Relaxed point defects in ZnFeRh2 (P4/mmm)

Each is one defect in a periodic cell, named by the atoms that it adds and removes. Nearby atoms may have rearranged, and its site needn't be the most stable one. Unless it was free, the lattice is the bulk crystal's, which may come from another functional.

One Fe vacancy (Fe15Rh32Zn16, net moment 69.3 μB), relaxed in r2SCAN:
63
Lattice="5.9854 5.9854 -5.9457 5.9854 -5.9854 -5.9457 -5.9854 -5.9854 -5.9457" pbc="T T T"
Rh 4.511 -4.511 -16.32
Fe 3.028 -5.985 -14.864
Fe 3.016 -3.016 -14.864
Fe 5.985 -3.028 -14.864
Rh 4.511 -4.511 -13.408
Zn 2.998 -5.985 -11.892
Zn 2.993 -2.993 -11.891
Zn 5.985 -2.998 -11.892
Rh -1.493 -7.483 -10.382
Rh 1.493 -7.483 -10.382
Rh -1.493 -4.488 -10.382
Rh 1.493 -4.488 -10.382
Rh 4.487 -4.487 -10.372
Rh -1.474 -1.474 -10.375
Rh 1.474 -1.474 -10.375
Rh 4.488 -1.493 -10.382
Rh 7.483 -1.493 -10.382
Rh 1.474 1.474 -10.375
Rh 4.488 1.493 -10.382
Rh 7.483 1.493 -10.382
Fe -2.985 -5.985 -8.919
Fe 0 -5.985 -8.919
Fe 2.985 -5.985 -8.919
Fe -2.97 -2.97 -8.919
Fe 0 -2.957 -8.919
Fe 2.97 -2.97 -8.919
Fe 5.985 -2.985 -8.919
Fe 2.957 0 -8.919
Fe 5.985 0 -8.919
Fe 2.97 2.97 -8.919
Fe 5.985 2.985 -8.919
Rh -1.493 -7.483 -7.456
Rh 1.493 -7.483 -7.456
Rh -1.493 -4.488 -7.456
Rh 1.493 -4.488 -7.456
Rh 4.487 -4.487 -7.465
Rh -1.474 -1.474 -7.463
Rh 1.474 -1.474 -7.463
Rh 4.488 -1.493 -7.456
Rh 7.483 -1.493 -7.456
Rh 1.474 1.474 -7.463
Rh 4.488 1.493 -7.456
Rh 7.483 1.493 -7.456
Zn -2.998 -5.985 -5.945
Zn 0 -5.985 -5.946
Zn 2.998 -5.985 -5.945
Zn -2.993 -2.993 -5.946
Zn 0 -2.987 -5.947
Zn 2.993 -2.993 -5.946
Zn 5.985 -2.998 -5.945
Zn 0 0 -5.944
Zn 2.987 0 -5.947
Zn 5.985 0 -5.946
Zn 2.993 2.993 -5.946
Zn 5.985 2.998 -5.945
Rh -1.498 -1.498 -4.427
Rh 1.498 -1.498 -4.427
Rh 1.498 1.498 -4.427
Fe 0 0 -2.973
Rh -1.498 -1.498 -1.519
Rh 1.498 -1.498 -1.519
Rh 1.498 1.498 -1.519
Zn 0 0 -0.002
